Relaxed structures from a DFT study of the aqueous equilibrium [Fe(C6H5O2)(H2O)4]²⁺ ⇌ [Fe(C6H4O2)(H2O)4]⁺ + H⁺; ligand, in any protonation state: catecholate

They can include metastable forms and fragments. Learned potentials proposed many of the starting structures.

A dissolved species (6 C, 1 Fe, 15 H and 7 O atoms, charge +2, sextet), relaxed in B3LYP-D4 in a continuum of water:
29
pbc="F F F"
Fe 0.951 -0.568 1.295
O -0.488 1.952 -0.509
C -1.065 1.114 -1.406
C -1.842 1.575 -2.468
C -2.414 0.667 -3.362
C -2.216 -0.72 -3.205
C -1.448 -1.193 -2.156
C -0.848 -0.296 -1.227
O -0.128 -0.754 -0.25
H -1.994 2.651 -2.586
H -3.02 1.042 -4.19
H -2.668 -1.419 -3.912
H -1.277 -2.261 -2.007
O -0.048 -2.136 2.329
O 2.04 1.045 0.403
O 2.396 -1.973 0.623
O -0.395 0.876 2.124
O 2.167 -0.384 3.039
H -0.691 2.88 -0.717
H -1.011 -2.179 2.209
H 0.105 -2.205 3.286
H 2.535 1.613 1.015
H 1.386 1.624 -0.038
H 2.571 -1.986 -0.333
H 3.266 -1.956 1.055
H -0.638 1.494 1.405
H -0.046 1.424 2.846
H 1.773 0.062 3.807
H 3.049 0.009 2.929

A dissolved species (6 C, 1 Fe, 13 H and 6 O atoms, charge +2, sextet), relaxed in B3LYP-D4 in a continuum of water:
26
pbc="F F F"
Fe -0.534 -0.256 -1.429
O 0.675 1.05 -0.084
C 0.712 0.611 1.196
C 1.378 1.233 2.242
C 1.312 0.644 3.509
C 0.59 -0.554 3.727
C -0.074 -1.178 2.687
C -0.03 -0.607 1.386
O -0.621 -1.12 0.356
H 1.934 2.156 2.067
H 1.829 1.12 4.345
H 0.559 -0.985 4.73
H -0.637 -2.102 2.831
O -2.276 0.889 -1.052
O -0.068 1.121 -2.956
O 1.192 -1.349 -1.987
O -1.701 -1.646 -2.452
H 1.172 1.872 -0.249
H -2.43 1.186 -0.139
H -2.479 1.65 -1.621
H 0.535 0.843 -3.665
H -0.792 1.605 -3.387
H 1.675 -1.096 -2.791
H 1.865 -1.504 -1.303
H -2.526 -1.348 -2.871
H -1.263 -2.236 -3.088

A dissolved species (6 C, 1 Fe, 15 H and 7 O atoms, charge +2, sextet), relaxed in B3LYP-D4 in a continuum of water:
29
pbc="F F F"
Fe -0.84 0.885 1.194
O -0.148 0.577 -0.544
C 0.498 -0.115 -1.43
C 0.638 0.376 -2.76
C 1.326 -0.348 -3.717
C 1.899 -1.592 -3.38
C 1.779 -2.105 -2.086
C 1.09 -1.386 -1.111
O 0.943 -1.841 0.159
H 0.183 1.342 -2.989
H 1.425 0.04 -4.732
H 2.442 -2.165 -4.134
H 2.22 -3.069 -1.821
O -2.721 1.554 0.459
O 0.984 0.211 2.085
O -1.636 1.242 3.139
O -0.182 2.904 1.248
O -1.573 -1.127 1.307
H 1.374 -2.706 0.272
H -3.459 1.568 1.09
H -3.054 1.1 -0.334
H 1.251 -0.599 1.602
H 0.938 -0.036 3.024
H -1.008 1.464 3.846
H -2.226 0.565 3.512
H 0.676 3.089 0.831
H -0.16 3.345 2.114
H -0.872 -1.713 0.96
H -1.788 -1.459 2.195

A dissolved species (6 C, 1 Fe, 15 H and 7 O atoms, charge +2, sextet), relaxed in B3LYP-D4 in a continuum of water:
29
pbc="F F F"
Fe 0.358 0.179 1.66
O 1.447 0.177 -1.57
C 0.234 -0.136 -2.089
C 0.027 -0.305 -3.457
C -1.243 -0.63 -3.938
C -2.329 -0.792 -3.053
C -2.14 -0.629 -1.693
C -0.859 -0.297 -1.166
O -0.698 -0.15 0.112
H 0.871 -0.179 -4.14
H -1.391 -0.759 -5.013
H -3.317 -1.047 -3.443
H -2.96 -0.749 -0.982
O -0.535 -1.422 2.725
O 1.461 1.794 0.749
O 1.912 -1.089 0.932
O -0.986 1.612 2.456
O 1.497 0.488 3.445
H 2.116 0.263 -2.271
H -0.636 -1.325 3.687
H -1.389 -1.746 2.396
H 0.995 2.645 0.763
H 1.566 1.559 -0.195
H 2.042 -0.894 -0.017
H 2.782 -0.984 1.352
H -1.905 1.582 2.142
H -1.035 1.691 3.424
H 2.152 -0.194 3.671
H 1.965 1.336 3.513

A dissolved species (6 C, 1 Fe, 15 H and 7 O atoms, charge +2, sextet), relaxed in B3LYP-D4 in a continuum of water:
29
pbc="F F F"
Fe 0.739 -1.263 0.869
O 0.533 0.533 0.301
C -0.054 1.478 -0.367
C 0.385 2.826 -0.237
C -0.233 3.845 -0.938
C -1.313 3.554 -1.798
C -1.768 2.242 -1.95
C -1.156 1.205 -1.25
O -1.559 -0.086 -1.361
H 1.223 3.02 0.436
H 0.113 4.875 -0.828
H -1.802 4.358 -2.351
H -2.605 2.011 -2.614
O -1.379 -1.487 1.082
O 2.857 -1.215 0.7
O 0.923 -0.728 2.919
O 0.562 -1.978 -1.141
O 0.978 -3.277 1.532
H -2.303 -0.168 -1.981
H -1.791 -1.084 0.291
H -1.711 -2.399 1.127
H 3.319 -2.07 0.706
H 3.217 -0.722 -0.056
H 0.346 -0.009 3.227
H 0.834 -1.441 3.573
H -0.175 -1.491 -1.562
H 0.357 -2.922 -1.243
H 0.255 -3.665 2.053
H 1.208 -3.943 0.862

A dissolved species (6 C, 1 Fe, 13 H and 6 O atoms, charge +2, sextet), relaxed in B3LYP-D4 in a continuum of water:
26
pbc="F F F"
Fe -0.409 0.595 -1.339
O 0.213 1.186 0.45
C 0.47 0.338 1.394
C 0.939 0.711 2.683
C 1.189 -0.269 3.625
C 0.982 -1.636 3.32
C 0.521 -2.038 2.063
C 0.268 -1.058 1.114
O -0.183 -1.278 -0.143
H 1.092 1.771 2.895
H 1.55 0.008 4.618
H 1.186 -2.394 4.08
H 0.358 -3.091 1.822
O -2.457 0.698 -0.815
O -0.513 2.487 -2.21
O 1.578 0.421 -2.056
O -1.009 -0.646 -2.926
H -0.325 -2.215 -0.368
H -2.691 1.172 0
H -3.112 0.964 -1.482
H 0.126 2.705 -2.911
H -1.377 2.817 -2.509
H 1.739 -0.017 -2.908
H 2.249 0.079 -1.443
H -1.931 -0.611 -3.232
H -0.455 -0.698 -3.723

A dissolved species (6 C, 1 Fe, 15 H and 7 O atoms, charge +2, sextet), relaxed in B3LYP-D4 in a continuum of water:
29
pbc="F F F"
Fe -1.135 0.769 -1.047
O -0.217 0.468 0.585
C 0.637 -0.158 1.335
C 0.852 0.263 2.678
C 1.76 -0.391 3.492
C 2.485 -1.493 2.992
C 2.297 -1.934 1.681
C 1.387 -1.285 0.849
O 1.164 -1.674 -0.432
H 0.276 1.119 3.036
H 1.917 -0.055 4.519
H 3.202 -2.01 3.633
H 2.855 -2.789 1.29
O -2.231 1.17 -2.838
O -2.968 1.139 -0.051
O -1.545 -1.314 -1.267
O 0.596 0.377 -2.274
O -0.685 2.842 -1.055
H 1.706 -2.448 -0.663
H -2.916 0.529 -3.091
H -1.705 1.325 -3.64
H -3.783 1.137 -0.581
H -3.155 0.6 0.735
H -0.735 -1.806 -1.026
H -1.787 -1.614 -2.159
H 1.199 1.135 -2.353
H 1.102 -0.323 -1.812
H 0.145 3.113 -0.629
H -0.716 3.308 -1.907

A dissolved species (6 C, 1 Fe, 15 H and 7 O atoms, charge +2, sextet), relaxed in B3LYP-D4 in a continuum of water:
29
pbc="F F F"
Fe -1.27 0.709 0.936
O -0.483 -0.122 -0.576
C 0.516 -0.66 -1.205
C 0.349 -1.139 -2.536
C 1.402 -1.717 -3.222
C 2.662 -1.841 -2.601
C 2.861 -1.385 -1.296
C 1.81 -0.798 -0.594
O 1.95 -0.342 0.678
H -0.638 -1.03 -2.989
H 1.259 -2.078 -4.242
H 3.494 -2.298 -3.141
H 3.835 -1.48 -0.81
O -2.131 1.678 2.652
O 0.449 1.939 1.327
O -0.404 -0.736 2.23
O -2.22 2.205 -0.211
O -3.099 -0.392 0.89
H 2.855 -0.484 1.004
H -2.613 1.108 3.274
H -1.516 2.199 3.194
H 1.228 1.389 1.105
H 0.508 2.729 0.764
H 0.525 -0.871 1.954
H -0.379 -0.509 3.174
H -2.485 3.023 0.242
H -1.801 2.473 -1.045
H -3.672 -0.211 0.126
H -2.995 -1.358 0.917

A dissolved species with 12 outer waters (6 C, 1 Fe, 37 H and 18 O atoms, charge +2, sextet), relaxed in B3LYP-D4 in a continuum of water:
62
pbc="F F F"
Fe -0.525 -0.1 0.221
O 0.645 1.158 1.486
C 0.783 0.677 2.735
C 1.519 1.286 3.752
C 1.581 0.66 4.999
C 0.917 -0.563 5.235
C 0.184 -1.176 4.228
C 0.105 -0.564 2.957
O -0.55 -1.068 1.943
H 2.033 2.23 3.565
H 2.153 1.127 5.804
H 0.982 -1.029 6.221
H -0.336 -2.123 4.39
O -2.196 1.153 0.722
O -0.302 1.073 -1.557
O 1.227 -1.11 -0.391
O -1.808 -1.434 -0.709
H 1.252 2.019 1.258
H -2.085 2.099 0.446
H -2.999 0.848 0.245
H 0.143 0.534 -2.259
H -1.166 1.379 -1.942
H 1.439 -0.995 -1.345
H 2.057 -0.92 0.139
H -2.664 -1.017 -0.983
H -1.447 -1.947 -1.488
O 0.964 -0.751 -3.078
H 0.401 -1.565 -3.123
H 1.518 -0.735 -3.872
O 4.45 1.851 0.5
H 5.166 2.135 1.09
H 4.822 1.915 -0.395
O 0.679 -3.894 -0.411
H 0.981 -2.965 -0.325
H -0.077 -3.938 0.215
O -1.972 3.688 -0.272
H -1.051 3.894 -0.56
H -2.309 4.48 0.173
O -0.64 -2.871 -2.616
H -0.164 -3.433 -1.958
H -1.153 -3.476 -3.204
O 2.046 3.109 0.936
H 2.939 2.742 0.726
H 1.661 3.432 0.083
O 0.604 3.671 -1.255
H 0.417 2.735 -1.502
H 0.866 4.122 -2.071
O 3.381 -0.651 1.065
H 3.807 0.215 0.867
H 4.072 -1.315 0.922
O -3.966 0.102 -1.139
H -3.706 0.821 -1.763
H -4.912 -0.063 -1.264
O -1.566 -3.575 1.303
H -2.029 -3.146 0.562
H -1.176 -2.798 1.76
O -2.669 2.112 -2.407
H -2.608 2.847 -1.753
H -2.741 2.526 -3.28
O -2.061 -4.553 -4.258
H -1.893 -4.404 -5.202
H -3.023 -4.459 -4.165

A dissolved species with 12 outer waters (6 C, 1 Fe, 39 H and 19 O atoms, charge +2, sextet), relaxed in B3LYP-D4 in a continuum of water:
65
pbc="F F F"
Fe -0.864 -0.362 0.631
O 0.282 -1.085 -2.472
C -0.936 -1.091 -3.048
C -1.134 -1.375 -4.402
C -2.423 -1.375 -4.939
C -3.54 -1.093 -4.128
C -3.363 -0.81 -2.784
C -2.065 -0.797 -2.206
O -1.916 -0.525 -0.941
H -0.268 -1.598 -5.029
H -2.561 -1.599 -5.999
H -4.543 -1.097 -4.56
H -4.209 -0.587 -2.131
O -2.355 -1.363 1.788
O 0.749 0.62 -0.399
O 0.122 -2.225 0.1
O -1.76 1.452 1.228
O 0.427 -0.295 2.346
H 1.052 -1.249 -3.114
H -2.189 -1.276 2.757
H -2.368 -2.331 1.561
H 0.64 1.61 -0.362
H 0.674 0.317 -1.328
H 0.35 -2.12 -0.847
H 0.975 -2.361 0.587
H -2.743 1.343 1.172
H -1.571 1.733 2.17
H 1.163 -0.947 2.275
H 0.851 0.608 2.439
O 3.364 -0.066 0.197
H 3.731 0.612 0.808
H 2.444 0.232 0.006
O -1.462 -0.617 4.271
H -0.613 -0.611 3.769
H -1.308 -1.155 5.062
O -4.329 0.566 1.127
H -4.911 0.81 1.862
H -3.898 -0.269 1.407
O -1.196 2.172 3.753
H -0.228 2.25 3.64
H -1.328 1.297 4.173
O 0.255 3.135 0.213
H 0.252 3.966 -0.322
H -0.672 2.914 0.427
O -2.063 -3.828 0.773
H -1.859 -4.574 1.357
H -1.194 -3.496 0.459
O 1.426 2.173 2.552
H 1.109 2.621 1.736
H 2.403 2.12 2.459
O 4.165 1.835 2.077
H 4.698 1.49 2.811
H 4.644 2.621 1.769
O 2.388 -1.398 -3.933
H 3.142 -1.138 -3.339
H 2.559 -2.319 -4.183
O 2.332 -2.101 1.615
H 2.919 -2.74 2.046
H 2.901 -1.447 1.129
O 4.393 -0.567 -2.295
H 5.106 -1.216 -2.193
H 4.077 -0.382 -1.375
O 0.377 5.421 -1.278
H 0.011 6.202 -0.832
H -0.114 5.367 -2.113
